Relaxed structures from a DFT study of the reaction O-H* + SiMe3(NMe2) → O-SiMe2(NMe2)* + CH4 (first ligand exchange) on α-cristobalite SiO2(101) with 4.9 single silanols per nm²

They can include metastable forms and reference structures, such as a clean host or a free molecule. Learned potentials proposed many of the starting structures, and made any amorphous part.

A slab (C4H27NO64Si33), relaxed in r2SCAN+rVV10 with the first 40 atoms held:
129
Lattice="12.8567 0 0 -2.0524 12.6918 0 0 0 27.5" pbc="T T F"
H 7.08 2.814 6
H 3.353 5.987 6
H -0.375 9.16 6
H 8.755 12.333 6
H 1.73 0.184 6.474
H 10.859 3.357 6.474
H 7.132 6.53 6.474
H 3.405 9.703 6.474
O 5.86 1.102 7.332
O 2.133 4.275 7.332
O 11.262 7.448 7.332
O 7.535 10.621 7.332
Si 6.589 2.542 7.355
Si 2.862 5.715 7.355
Si -0.866 8.888 7.355
Si 8.264 12.061 7.355
Si 2.254 0.295 7.843
O 9.267 0.518 7.773
Si 11.383 3.467 7.843
O 5.539 3.691 7.773
Si 7.656 6.64 7.843
O 1.812 6.864 7.773
Si 3.929 9.813 7.843
O 10.941 10.037 7.773
O 0 2.816 7.898
O 9.129 5.989 7.898
O 5.402 9.162 7.898
O 1.675 12.335 7.898
Si 5.232 0.017 8.345
O 2.383 1.84 8.29
Si 1.505 3.19 8.345
O 11.512 5.013 8.29
Si 10.634 6.363 8.345
O 7.785 8.186 8.29
Si 6.907 9.536 8.345
O 4.058 11.358 8.29
O 7.806 2.577 8.414
O 4.078 5.75 8.414
O 0.351 8.923 8.414
O 9.481 12.096 8.414
Si 10.775 11.238 8.849
Si 9.107 1.721 8.852
O 10.409 2.676 8.863
Si 5.378 4.893 8.854
O 6.681 5.847 8.864
Si 1.65 8.067 8.856
O 2.955 9.019 8.863
O -0.774 12.188 8.866
O 5.257 0.615 9.844
O 1.539 3.825 9.825
O 10.665 7.003 9.823
O 6.935 10.169 9.826
O 10.526 10.668 10.34
O 8.921 1.16 10.354
O 5.184 4.336 10.359
O 1.452 7.524 10.365
O 0.105 2.117 11.212
O 9.183 5.332 11.206
O 5.453 8.515 11.233
Si 4.604 0.373 11.299
Si 0.865 3.547 11.258
Si 9.981 6.741 11.253
Si 6.254 9.925 11.263
O 1.736 11.666 11.3
O 3.605 1.607 11.61
O -0.177 4.735 11.591
O 8.967 7.949 11.59
O 5.251 11.143 11.591
Si 9.389 1.372 11.89
Si 5.648 4.546 11.898
Si 1.901 7.709 11.912
Si 11.026 10.841 11.867
O -0.368 10.192 12.032
O 10.863 0.763 12.134
O 7.121 3.939 12.145
O 3.38 7.111 12.151
O 9.504 2.938 12.276
O 5.754 6.11 12.291
O -1.692 12.398 12.284
O 5.754 0.379 12.437
Si 12.416 1.106 12.365
O 2.015 3.569 12.397
Si 8.669 4.314 12.366
O 11.133 6.728 12.389
Si 4.925 7.492 12.381
O 1.989 9.257 12.367
O 7.409 9.917 12.396
Si 1.143 10.637 12.408
Si 3.353 2.728 12.75
Si -0.404 5.859 12.735
O 8.335 0.598 12.831
O 4.599 3.754 12.842
O 0.86 6.862 12.82
Si 8.728 9.055 12.75
O 9.992 10.063 12.843
Si 5.054 12.239 12.776
O -0.205 1.823 13.813
O 8.899 5.039 13.813
O 5.131 8.207 13.836
O 1.233 11.376 13.838
H 0.7 1.774 14.153
O 3.029 1.993 14.17
H 9.795 4.975 14.17
O -0.732 5.13 14.155
H 8.681 7.383 14.236
H 6.033 8.196 14.184
O 8.411 8.308 14.162
H 4.87 10.532 14.189
O 4.927 11.494 14.206
H 3.423 1.119 14.28
H -0.427 4.22 14.259
H -0.791 7.898 14.771
H -1.555 11.713 15.026
H 1.674 7.557 15.104
H 11.331 9.363 15.42
Si 0.802 10.97 15.41
C -0.726 8.64 15.575
N 0.57 9.291 15.59
H 1.466 0.259 15.821
C 1.668 8.372 15.836
H 2.628 8.885 15.769
C -0.78 11.876 15.777
H 3.175 11.22 16.107
H 2.259 12.678 16.42
H -0.915 8.116 16.522
C 2.208 11.586 16.453
H -1.185 11.581 16.747
H 1.591 7.921 16.834
H 2.078 11.295 17.497

A slab (C4H27NO64Si33), relaxed in r2SCAN+rVV10 with the first 40 atoms held:
129
Lattice="12.8567 0 0 -2.0524 12.6918 0 0 0 27.5" pbc="T T F"
H 7.08 2.814 6
H 3.353 5.987 6
H -0.375 9.16 6
H 8.755 12.333 6
H 1.73 0.184 6.474
H 10.859 3.357 6.474
H 7.132 6.53 6.474
H 3.405 9.703 6.474
O 5.86 1.102 7.332
O 2.133 4.275 7.332
O 11.262 7.448 7.332
O 7.535 10.621 7.332
Si 6.589 2.542 7.355
Si 2.862 5.715 7.355
Si -0.866 8.888 7.355
Si 8.264 12.061 7.355
Si 2.254 0.294 7.843
O 9.266 0.518 7.774
Si 11.383 3.467 7.843
O 5.539 3.691 7.774
Si 7.656 6.64 7.843
O 1.812 6.864 7.774
Si 3.929 9.813 7.843
O 10.942 10.037 7.774
O 0 2.816 7.898
O 9.129 5.989 7.898
O 5.402 9.162 7.898
O 1.675 12.335 7.898
Si 5.232 0.017 8.345
O 2.383 1.84 8.29
Si 1.505 3.19 8.345
O 11.512 5.013 8.29
Si 10.634 6.363 8.345
O 7.785 8.186 8.29
Si 6.907 9.536 8.345
O 4.058 11.358 8.29
O 7.806 2.577 8.414
O 4.078 5.75 8.414
O 0.351 8.923 8.414
O 9.48 12.096 8.414
Si 9.107 1.721 8.848
Si 10.775 11.238 8.85
O 10.408 2.677 8.863
Si 5.376 4.888 8.854
O 6.678 5.846 8.865
Si 1.651 8.069 8.862
O 2.957 9.018 8.862
O -0.775 12.189 8.865
O 5.285 0.653 9.822
O 1.531 3.826 9.827
O 10.659 7.005 9.823
O 6.907 10.162 9.832
O 8.929 1.149 10.347
O 5.183 4.286 10.343
O 10.53 10.672 10.341
O 1.467 7.552 10.386
Si 4.592 0.38 11.247
O 0.063 2.167 11.238
O 9.16 5.366 11.224
O 1.768 11.651 11.189
Si 0.865 3.575 11.269
Si 9.973 6.767 11.258
O 5.477 8.527 11.316
Si 6.259 9.945 11.291
O 3.554 1.585 11.543
O -0.137 4.795 11.609
O 8.971 7.984 11.595
O 5.258 11.168 11.621
Si 9.397 1.388 11.877
Si 5.64 4.493 11.883
Si 1.913 7.752 11.936
Si 11.048 10.867 11.862
O -0.337 10.241 12.01
O 7.123 3.911 12.143
O 10.857 0.762 12.154
O 9.527 2.958 12.233
O 5.728 6.061 12.237
O 3.38 7.134 12.19
O -1.679 12.43 12.253
O 5.728 0.414 12.4
Si 12.41 1.122 12.375
O 2.022 3.559 12.402
Si 8.665 4.317 12.362
O 11.127 6.757 12.392
Si 4.941 7.458 12.419
O 2.008 9.302 12.391
O 7.441 9.981 12.394
Si 1.174 10.692 12.368
Si 3.34 2.671 12.724
Si -0.396 5.916 12.75
Si 8.747 9.1 12.749
O 8.324 0.645 12.826
O 4.604 3.678 12.829
O 10.027 10.084 12.846
Si 5.034 12.296 12.76
O 0.854 6.934 12.854
O 1.244 11.533 13.745
O -0.206 1.8 13.841
O 8.896 4.998 13.828
O 5.183 8.038 13.915
H 3.153 0.895 14.044
O 3.041 1.86 14.109
H 9.808 4.972 14.15
H 0.705 1.763 14.164
O -0.743 5.184 14.166
H 6.099 8.213 14.17
O 8.397 8.367 14.162
O 4.868 11.581 14.189
H -0.384 4.3 14.302
H 8.716 7.466 14.283
H 1.916 11.34 14.5
H 3.53 9.255 15.059
H 5.354 1.411 15.358
H 1.83 9.201 15.551
H 7.081 1.515 15.691
Si 4.331 11.871 15.711
C 2.817 9.6 15.807
N 2.764 11.07 15.825
C 6.158 1 15.972
H 5.717 10.056 16.631
H 0.845 11.125 16.671
H 3.106 9.194 16.784
H 6.52 11.615 16.799
H 1.749 12.636 16.808
C 5.555 11.108 16.874
C 1.835 11.551 16.852
H 5.95 1.249 17.015
H 5.225 11.169 17.913
H 2.147 11.262 17.864

A slab (C4H27NO64Si33), relaxed in r2SCAN+rVV10 with the first 40 atoms held:
129
Lattice="12.8567 0 0 -2.0524 12.6918 0 0 0 27.5" pbc="T T F"
H 7.08 2.814 6
H 3.353 5.987 6
H -0.375 9.16 6
H 8.755 12.333 6
H 1.73 0.184 6.474
H 10.859 3.357 6.474
H 7.132 6.53 6.474
H 3.405 9.703 6.474
O 5.86 1.102 7.332
O 2.133 4.275 7.332
O 11.262 7.448 7.332
O 7.535 10.621 7.332
Si 6.589 2.542 7.355
Si 2.862 5.715 7.355
Si -0.866 8.888 7.355
Si 8.264 12.061 7.355
Si 2.254 0.294 7.843
O 9.266 0.518 7.774
Si 11.383 3.467 7.843
O 5.539 3.691 7.774
Si 7.656 6.64 7.843
O 1.812 6.864 7.774
Si 3.929 9.813 7.843
O 10.942 10.037 7.774
O 0 2.816 7.898
O 9.129 5.989 7.898
O 5.402 9.162 7.898
O 1.675 12.335 7.898
Si 5.232 0.017 8.345
O 2.383 1.84 8.29
Si 1.505 3.19 8.345
O 11.512 5.013 8.29
Si 10.634 6.363 8.345
O 7.785 8.186 8.29
Si 6.907 9.536 8.345
O 4.058 11.358 8.29
O 7.806 2.577 8.414
O 4.078 5.75 8.414
O 0.351 8.923 8.414
O 9.48 12.096 8.414
Si 5.378 4.891 8.85
Si 10.775 11.238 8.849
Si 9.108 1.72 8.853
O 10.408 2.677 8.862
O 6.679 5.848 8.864
Si 1.65 8.066 8.853
O 2.953 9.02 8.865
O -0.774 12.188 8.866
O 5.27 0.635 9.834
O 1.532 3.829 9.825
O 10.673 7.012 9.819
O 6.897 10.176 9.83
O 5.193 4.289 10.337
O 10.535 10.667 10.34
O 8.94 1.152 10.354
O 1.453 7.503 10.356
O 0.127 2.127 11.244
O 9.212 5.339 11.208
Si 4.616 0.392 11.284
Si 0.878 3.561 11.269
Si 9.999 6.753 11.255
O 5.473 8.544 11.302
Si 6.263 9.96 11.3
O 1.769 11.669 11.269
O 3.592 1.607 11.594
O -0.16 4.748 11.616
O 8.98 7.954 11.595
O 5.272 11.172 11.68
Si 9.423 1.372 11.886
Si 5.685 4.517 11.863
Si 1.937 7.683 11.891
Si 11.059 10.835 11.86
O -0.327 10.19 11.997
O 10.893 0.751 12.136
O 7.158 3.908 12.11
O 3.408 7.067 12.111
O 9.557 2.942 12.25
O 5.799 6.087 12.199
O 2.034 9.239 12.324
O -1.653 12.391 12.276
O 5.75 0.418 12.431
Si 12.445 1.093 12.379
O 2.044 3.598 12.392
Si 8.7 4.304 12.351
O 11.159 6.757 12.384
Si 4.953 7.451 12.382
O 7.461 9.956 12.388
Si 1.189 10.617 12.353
Si 3.374 2.74 12.73
Si -0.385 5.886 12.747
O 8.364 0.628 12.84
O 4.639 3.739 12.824
O 0.894 6.873 12.833
Si 8.758 9.068 12.752
O 10.046 10.048 12.846
Si 5.053 12.301 12.836
O -0.171 1.773 13.844
O 8.907 5.014 13.808
O 1.302 11.327 13.802
O 5.112 8.016 13.89
H 0.745 1.76 14.157
O 3.048 2.008 14.154
H 9.806 4.97 14.162
O -0.735 5.181 14.175
H 8.668 7.401 14.241
H 5.996 8.269 14.184
O 8.436 8.334 14.168
H 3.435 1.131 14.255
H -0.38 4.299 14.328
O 4.924 11.682 14.309
H 4.064 11.425 14.711
H 0.918 8.448 14.941
H -0.622 9.287 15.098
H 3.252 8.887 15.385
Si 1.214 10.883 15.401
C 0.393 9.222 15.502
H -0.798 12.212 15.798
N 2.837 10.856 16.031
H 2.66 0.494 16.22
C 3.489 9.556 16.209
H 4.574 9.688 16.21
C 0.194 12.177 16.257
H 0.316 8.886 16.539
H 4.846 0.082 16.916
H 4.332 11.923 17.045
C 3.246 11.796 17.074
H 3.198 9.078 17.154
H 0.06 11.921 17.311
H 2.971 11.444 18.077
